Relaxed point defects in SrB2S4 (Cccm)

Each is one defect in a periodic cell, named by the atoms that it adds and removes. Nearby atoms may have rearranged, and its site needn't be the most stable one. Unless it was free, the lattice is the bulk crystal's, which may come from another functional.

B in place of one S atom (B17S31Sr8, charge +2, atomic moments summing to 0.5 μB), loosely relaxed in r2SCAN:
56
Lattice="10.4025 0 0 5.2013 -10.2625 0 5.2013 0 -10.286" pbc="T T T"
S 19.509 -9.257 -10.282
B 15.609 -2.627 -10.279
S 6.48 -1.149 -10.271
B 18.243 -7.825 -10.165
B 15.715 -7.698 -10.224
B 10.45 -7.884 -10.045
S 9.146 -6.336 -10.02
S 9.109 -2.589 -8.859
S 14.302 -2.632 -8.852
S 16.92 -7.77 -8.759
B 10.376 -7.102 -8.581
Sr 12.888 -5.097 -7.716
Sr 7.717 -5.046 -7.656
Sr 5.141 -0.098 -7.745
Sr 10.382 -0.092 -7.699
S 9.415 -7.533 -7.033
S 14.3 -7.691 -6.619
S 6.495 -2.542 -6.576
S 11.694 -2.55 -6.573
B 10.459 -7.588 -5.402
S 11.663 -9.094 -5.274
B 12.994 -7.717 -5.184
B 15.517 -7.67 -5.152
S 11.755 -6.219 -5.164
S 14.276 -3.993 -5.165
S 16.861 -9.122 -5.07
S 9.072 -3.994 -5.142
B 5.189 -2.594 -5.15
B 10.398 -2.596 -5.135
B 7.796 -2.521 -5.144
B 12.995 -2.523 -5.143
S 3.909 -1.119 -5.143
S 9.116 -1.122 -5.13
S 6.449 -6.25 -5.038
B 7.514 -7.694 -4.741
S 9.143 -7.648 -3.917
S 14.259 -7.731 -3.717
S 6.493 -2.573 -3.714
S 11.698 -2.571 -3.706
Sr 5.309 -0.038 -2.659
Sr 13.026 -5.067 -2.584
Sr 7.83 -5.033 -2.571
Sr 10.369 -0.089 -2.549
S 3.904 -2.552 -1.446
S 9.113 -2.583 -1.43
S 11.804 -7.684 -1.349
S 6.493 -7.758 -1.202
B 8.118 -7.762 -0.375
S 9.196 -9.177 -0.086
S 9.135 -6.307 -0.018
S 6.521 -4.019 -0.031
S 11.742 -4.019 -0.008
B 5.201 -2.611 -0.017
B 7.804 -2.555 -0.001
B 2.613 -2.54 -0.004
S 6.486 -1.15 -0.004

B in place of one S atom (B17S31Sr8, charge -2, atomic moments summing to 0.5 μB), loosely relaxed in r2SCAN:
56
Lattice="10.4025 0 0 5.2013 -10.2625 0 5.2013 0 -10.286" pbc="T T T"
S 9.071 -6.254 -10.285
B 7.865 -2.542 -10.119
S 11.697 -7.684 -8.865
S 16.893 -7.716 -8.871
S 14.367 -2.558 -8.856
S 8.804 -2.542 -8.527
Sr 10.506 -0.228 -8.012
Sr 12.965 -5.075 -7.786
Sr 7.768 -5.103 -7.722
Sr 5.237 -0.051 -7.732
S 9.101 -7.721 -6.582
S 14.291 -7.726 -6.608
S 11.713 -2.604 -6.555
S 6.416 -2.604 -6.541
S 16.865 -9.16 -5.202
B 13 -7.751 -5.17
B 15.595 -7.691 -5.185
S 11.719 -6.281 -5.152
S 9.066 -4.033 -5.151
B 7.78 -2.557 -5.169
S 9.116 -1.162 -5.179
S 11.673 -9.151 -5.136
B 7.792 -7.766 -5.149
B 10.392 -7.686 -5.139
S 6.518 -6.291 -5.14
S 14.256 -4.033 -5.11
B 5.178 -2.628 -5.093
B 10.382 -2.629 -5.148
B 12.99 -2.549 -5.112
S 3.906 -1.149 -5.08
S 9.089 -7.73 -3.712
S 14.301 -7.716 -3.733
S 6.518 -2.599 -3.707
S 11.671 -2.593 -3.698
Sr 10.405 -0.031 -2.581
Sr 7.821 -5.083 -2.521
Sr 13.02 -5.111 -2.543
Sr 5.319 -0.094 -2.431
S 9.177 -2.555 -1.465
S 6.488 -7.67 -1.448
S 11.701 -7.675 -1.45
S 3.871 -2.538 -1.374
B 5.527 -2.33 -0.536
B 6.592 -1.214 -0.155
S 6.559 -3.894 -0.05
S 9.103 -9.108 -0.037
S 14.326 -9.124 -0.013
B 5.188 -7.654 -0.008
B 7.793 -7.705 -0.019
B 10.396 -7.665 -0.016
B 12.997 -7.726 -0.013
S 9.082 -6.247 -0.007
S 11.748 -4.018 -0.009
B 10.438 -2.604 -0.017
B 7.831 -2.336 -0.031
S 1.295 -1.125 -0.019
